Relaxed structures: P63/mmc MnTe(0001) on F-43m ZnTe(111)A

4 cells of MnTe(0001) on 4 of ZnTe(111)A, with [2-1-10] along [10-1]; the film is strained by +4.6% and +4.6% in the plane and −2.9% along its normal. The learned potential PET-MAD placed the film on the substrate, for up to three pairs of terminations. DFT then relaxed up to 6 Å on each side of the interface, with the rest of the substrate held and the rest of the film rigid, and the same atoms of each slab alone.

The interface (28 Mn, 56 Te and 28 Zn atoms), relaxed in r2SCAN+rVV10:
112
Lattice="8.606 0 0 4.303 7.453 0 0 0 61.44" pbc="T T F"
Te 4.363 2.514 6.848
Te 8.567 2.516 6.848
Te 6.464 6.159 6.845
Zn 0.505 0.29 7.999
Zn 3.817 0.288 7.996
Zn 2.161 3.158 7.994
Zn 6.464 3.732 7.961
Te 6.459 3.728 10.587
Te 10.761 3.743 10.551
Te 8.62 7.446 10.555
Te 12.898 7.447 10.555
Zn 2.152 1.244 11.445
Zn 6.455 1.262 11.438
Zn 4.322 4.961 11.438
Zn 8.593 4.961 11.438
Te 2.152 1.242 14.073
Te 6.455 1.242 14.073
Te 4.303 4.969 14.073
Te 8.606 4.969 14.073
Zn 4.303 2.484 14.951
Zn 8.606 2.484 14.951
Zn 6.455 6.211 14.951
Zn 10.758 6.211 14.951
Te 4.303 2.484 17.586
Te 8.606 2.484 17.586
Te 6.455 6.211 17.586
Te 10.758 6.211 17.586
Zn 0 0 18.465
Zn 4.303 0 18.465
Zn 2.152 3.726 18.465
Zn 6.455 3.726 18.465
Te 0 0 21.1
Te 4.303 0 21.1
Te 2.151 3.726 21.1
Te 6.455 3.726 21.1
Zn 2.152 1.242 21.978
Zn 6.455 1.242 21.978
Zn 4.303 4.969 21.978
Zn 8.606 4.969 21.978
Te 2.152 1.242 24.613
Te 6.455 1.242 24.613
Te 4.303 4.969 24.613
Te 8.606 4.969 24.613
Zn 4.301 2.491 25.506
Zn 8.604 2.483 25.485
Zn 6.445 6.205 25.507
Zn 10.762 6.206 25.506
Te 8.608 2.488 28.108
Te 4.304 2.55 28.159
Te 6.388 6.175 28.16
Te 10.814 6.184 28.159
Zn 8.598 7.451 28.409
Zn 8.6 0.081 29.142
Zn 6.519 3.684 29.141
Zn 10.69 3.691 29.139
Te 8.603 0.023 31.718
Te 6.461 3.731 31.716
Te 10.748 3.735 31.715
Mn 4.301 4.982 33.023
Mn 1.938 1.378 33.249
Mn 6.659 1.375 33.249
Mn 8.603 4.733 33.25
Te 4.295 2.422 34.745
Te 6.507 6.252 34.741
Te 10.691 6.251 34.745
Te 8.6 2.491 34.989
Mn 4.295 4.976 36.342
Mn 2.212 1.207 36.424
Mn 6.379 1.208 36.423
Mn 8.598 5.052 36.424
Te 4.296 0.006 37.994
Te 8.599 0.006 37.994
Te 6.448 3.732 37.994
Te 10.751 3.732 37.994
Mn 2.145 1.248 39.589
Mn 6.448 1.248 39.589
Mn 4.296 4.974 39.589
Mn 8.599 4.974 39.589
Te 4.296 2.49 41.183
Te 8.599 2.49 41.183
Te 6.448 6.216 41.183
Te 10.751 6.216 41.183
Mn 2.145 1.248 42.778
Mn 6.448 1.248 42.778
Mn 4.296 4.974 42.778
Mn 8.599 4.974 42.778
Te 4.296 0.006 44.372
Te 8.599 0.006 44.372
Te 6.448 3.732 44.372
Te 10.751 3.732 44.372
Mn 2.145 1.248 45.967
Mn 6.448 1.248 45.967
Mn 4.296 4.974 45.967
Mn 8.599 4.974 45.967
Te 4.296 2.49 47.561
Te 8.599 2.49 47.561
Te 6.448 6.216 47.561
Te 10.751 6.216 47.561
Mn 4.297 5.102 49.192
Mn 8.6 5.102 49.192
Mn 2.149 1.11 49.37
Mn 6.452 1.11 49.37
Te 6.455 3.752 50.703
Te 10.758 3.752 50.703
Te 4.298 7.395 51.222
Te 8.601 7.395 51.222
Mn 4.305 4.702 52.373
Mn 8.608 4.702 52.373
Mn 2.164 1.856 52.896
Mn 6.467 1.856 52.896
Te 4.314 2.849 54.354
Te 8.617 2.849 54.354

The strained slab of P63/mmc MnTe(0001) alone (28 Mn and 28 Te atoms), relaxed in r2SCAN+rVV10:
56
Lattice="8.606 0 0 4.303 7.453 0 0 0 38.4" pbc="T T F"
Te 2.066 3.207 7.892
Te 6.375 3.432 7.987
Mn 4.127 4.33 9.306
Mn 8.607 4.337 9.315
Mn 6.42 1.484 9.843
Mn 2.116 1.41 9.879
Te 10.746 6.249 10.838
Te 6.45 6.289 11.013
Te 8.579 2.45 11.417
Te 4.274 2.453 11.417
Mn 4.293 5.114 12.669
Mn 8.597 5.107 12.679
Mn 2.145 1.136 12.887
Mn 6.444 1.181 12.896
Te 4.293 0.001 14.432
Te 8.596 0.001 14.432
Te 6.444 3.728 14.432
Te 10.747 3.728 14.432
Mn 2.141 1.243 16.026
Mn 6.444 1.243 16.026
Mn 4.293 4.97 16.026
Mn 8.596 4.97 16.026
Te 4.293 2.485 17.621
Te 8.596 2.485 17.621
Te 6.444 6.212 17.621
Te 10.747 6.212 17.621
Mn 2.141 1.243 19.216
Mn 6.444 1.243 19.216
Mn 4.293 4.97 19.216
Mn 8.596 4.97 19.216
Te 4.293 0.001 20.81
Te 8.596 0.001 20.81
Te 6.444 3.728 20.81
Te 10.747 3.728 20.81
Mn 2.141 1.243 22.405
Mn 6.444 1.243 22.405
Mn 4.293 4.97 22.405
Mn 8.596 4.97 22.405
Te 4.293 2.485 23.999
Te 8.596 2.485 23.999
Te 6.444 6.212 23.999
Te 10.747 6.212 23.999
Mn 4.293 5.097 25.63
Mn 8.596 5.097 25.63
Mn 2.146 1.105 25.808
Mn 6.449 1.105 25.808
Te 6.451 3.748 27.142
Te 10.754 3.748 27.142
Te 4.295 7.391 27.66
Te 8.598 7.391 27.66
Mn 4.301 4.698 28.811
Mn 8.604 4.698 28.811
Mn 2.16 1.851 29.334
Mn 6.463 1.851 29.334
Te 4.31 2.844 30.792
Te 8.613 2.844 30.792

The interface (28 Mn, 56 Te and 28 Zn atoms), relaxed in r2SCAN+rVV10:
112
Lattice="8.606 0 0 4.303 7.453 0 0 0 61.44" pbc="T T F"
Zn 4.48 4.846 6.555
Te 8.591 2.471 7.348
Te 10.942 6.079 7.362
Te 6.422 6.269 7.517
Te 4.25 2.465 7.567
Zn 8.791 7.333 8.225
Zn 6.592 3.674 8.441
Zn 8.577 0.162 8.484
Zn 10.587 3.662 8.484
Te 8.615 7.445 10.923
Te 8.598 0 11.086
Te 6.452 3.727 11.053
Te 10.753 3.731 11.092
Zn 2.152 1.242 11.907
Zn 6.455 1.242 11.907
Zn 4.303 4.969 11.907
Zn 8.606 4.969 11.907
Te 2.152 1.242 14.542
Te 6.455 1.242 14.542
Te 4.303 4.969 14.542
Te 8.606 4.969 14.542
Zn 4.303 2.484 15.42
Zn 8.606 2.484 15.42
Zn 6.455 6.211 15.42
Zn 10.758 6.211 15.42
Te 4.303 2.484 18.055
Te 8.606 2.484 18.055
Te 6.455 6.211 18.055
Te 10.758 6.211 18.055
Zn 0 0 18.934
Zn 4.303 0 18.934
Zn 2.152 3.726 18.934
Zn 6.455 3.726 18.934
Te 0 0 21.569
Te 4.303 0 21.569
Te 2.151 3.726 21.569
Te 6.455 3.726 21.569
Zn 2.152 1.242 22.447
Zn 6.455 1.242 22.447
Zn 4.303 4.969 22.447
Zn 8.606 4.969 22.447
Te 2.143 1.22 25.075
Te 6.468 1.223 25.075
Te 4.306 4.961 25.081
Te 8.614 4.964 25.108
Zn 4.301 2.463 25.918
Zn 8.604 2.473 26.011
Zn 6.446 6.192 26.023
Zn 10.77 6.197 26.031
Te 8.612 2.213 28.627
Te 4.305 2.428 28.579
Te 6.274 6.263 28.672
Te 10.983 6.287 28.679
Zn 8.621 7.228 28.702
Zn 6.591 3.732 28.988
Zn 10.618 3.754 28.981
Te 2.174 3.757 31.964
Te 6.489 3.76 31.965
Mn 4.329 4.831 33.33
Mn 8.635 4.826 33.354
Mn 2.19 1.773 33.779
Mn 6.5 1.775 33.779
Te 6.507 6.605 34.858
Te 10.809 6.605 34.856
Te 4.349 2.781 35.315
Te 8.653 2.777 35.325
Mn 4.358 5.4 36.645
Mn 8.665 5.399 36.65
Mn 2.21 1.478 36.794
Mn 6.508 1.483 36.796
Te 4.359 0.331 38.305
Te 8.662 0.331 38.305
Te 6.51 4.058 38.305
Te 10.813 4.058 38.305
Mn 2.207 1.573 39.9
Mn 6.51 1.573 39.9
Mn 4.359 5.3 39.9
Mn 8.662 5.3 39.9
Te 4.359 2.816 41.495
Te 8.662 2.816 41.495
Te 6.51 6.542 41.495
Te 10.813 6.542 41.495
Mn 2.207 1.573 43.089
Mn 6.51 1.573 43.089
Mn 4.359 5.3 43.089
Mn 8.662 5.3 43.089
Te 4.359 0.331 44.684
Te 8.662 0.331 44.684
Te 6.51 4.058 44.684
Te 10.813 4.058 44.684
Mn 2.207 1.573 46.278
Mn 6.51 1.573 46.278
Mn 4.359 5.3 46.278
Mn 8.662 5.3 46.278
Te 4.359 2.816 47.873
Te 8.662 2.816 47.873
Te 6.51 6.542 47.873
Te 10.813 6.542 47.873
Mn 4.359 5.427 49.504
Mn 8.662 5.427 49.504
Mn 2.212 1.436 49.682
Mn 6.514 1.436 49.682
Te 6.517 4.078 51.015
Te 10.82 4.078 51.015
Te 4.361 0.268 51.533
Te 8.664 0.268 51.533
Mn 4.367 5.028 52.684
Mn 8.67 5.028 52.684
Mn 2.226 2.181 53.207
Mn 6.529 2.181 53.207
Te 4.376 3.174 54.665
Te 8.679 3.174 54.665
